Relaxed surfaces of RhCu3H (R3m)

Miller indices refer to the conventional cell with roughly a = 5.2 Å, c = 19.4 Å. A slab's termination, or an adsorbate's site, needn't be the most stable one. Unless it was free, the lattice is the bulk crystal's, which may come from another functional.

A (0001) slab (18 Cu, 6 H and 6 Rh atoms), relaxed in RPBE with the first 19 atoms held:
30
Lattice="5.3743 0 0 -2.6871 4.6542 0 0 0 26.3896" pbc="T T F"
Rh 0 0 6.087
Cu -1.319 2.342 6.069
Cu 1.319 2.342 6.069
Cu 0 4.625 6.069
Rh 2.687 1.551 8.146
Cu 0 1.544 8.182
Cu -1.35 3.882 8.182
Cu 1.35 3.882 8.182
Cu 2.687 0.04 10.265
Cu 1.378 2.307 10.265
Cu 3.996 2.307 10.265
Rh 0 0 10.41
H 0 1.575 11.42
H -1.323 3.867 11.42
H 1.323 3.867 11.42
Rh 0 3.103 12.47
Cu 1.386 0.8 12.625
Cu 3.988 0.8 12.625
Cu 2.687 3.053 12.625
Cu 2.687 0.021 14.69
Cu 1.362 2.316 14.69
Cu 4.012 2.316 14.69
Rh 0 0 14.768
Rh 0 3.103 16.81
Cu 1.365 0.788 16.876
Cu 4.01 0.788 16.876
Cu 2.687 3.078 16.876
H -1.204 2.407 17.777
H 1.204 2.407 17.777
H 0 4.494 17.777

A (0001) slab with C added as an adsorbate (1 C, 18 Cu, 6 H and 6 Rh atoms), relaxed in RPBE with the first 22 atoms held:
31
Lattice="5.3743 0 0 -2.6871 4.6542 0 0 0 26.3896" pbc="T T F"
H -1.207 2.406 6.091
H 1.207 2.406 6.091
H 0 4.496 6.091
Cu 1.357 0.784 7.015
Cu 4.017 0.784 7.015
Rh 0 3.103 7.047
Cu 2.687 3.087 7.015
Rh 0 0 9.163
Cu -1.338 2.33 9.171
Cu 1.338 2.33 9.171
Cu 0 4.648 9.171
Cu 1.386 0.8 11.264
Cu 3.988 0.8 11.264
Cu 2.687 3.053 11.264
Rh 0 3.103 11.42
H 0 1.575 12.47
H -1.323 3.867 12.47
H 1.323 3.867 12.47
Rh 0 0 13.48
Cu 2.687 0.04 13.625
Cu 1.378 2.307 13.625
Cu 3.996 2.307 13.625
Cu -0.024 1.549 15.692
Cu -1.357 3.859 15.692
Cu 1.318 3.864 15.683
Rh 2.649 1.529 15.784
Rh 0.046 0.027 17.835
Cu -1.251 2.381 17.775
Cu 2.694 0.029 17.932
Cu 1.372 2.319 17.932
C 1.531 3.987 18.909

A (0001) slab with C added as an adsorbate (1 C, 18 Cu, 6 H and 6 Rh atoms), relaxed in RPBE with the first 22 atoms held:
31
Lattice="5.3743 0 0 -2.6871 4.6542 0 0 0 26.3896" pbc="T T F"
H -1.207 2.406 6.091
H 1.207 2.406 6.091
H 0 4.496 6.091
Cu 1.357 0.784 7.015
Cu 4.017 0.784 7.015
Rh 0 3.103 7.047
Cu 2.687 3.087 7.015
Rh 0 0 9.163
Cu -1.338 2.33 9.171
Cu 1.338 2.33 9.171
Cu 0 4.648 9.171
Cu 1.386 0.8 11.264
Cu 3.988 0.8 11.264
Cu 2.687 3.053 11.264
Rh 0 3.103 11.42
H 0 1.575 12.47
H -1.323 3.867 12.47
H 1.323 3.867 12.47
Rh 0 0 13.48
Cu 2.687 0.04 13.625
Cu 1.378 2.307 13.625
Cu 3.996 2.307 13.625
Cu 0.02 1.549 15.698
Cu -1.336 3.898 15.698
Cu 1.301 3.854 15.712
Rh 2.717 1.569 15.753
Rh 0.024 0.014 17.846
Cu -1.287 2.36 17.794
Cu 2.748 0.023 17.944
Cu 1.394 2.368 17.944
C 1.201 0.693 18.956
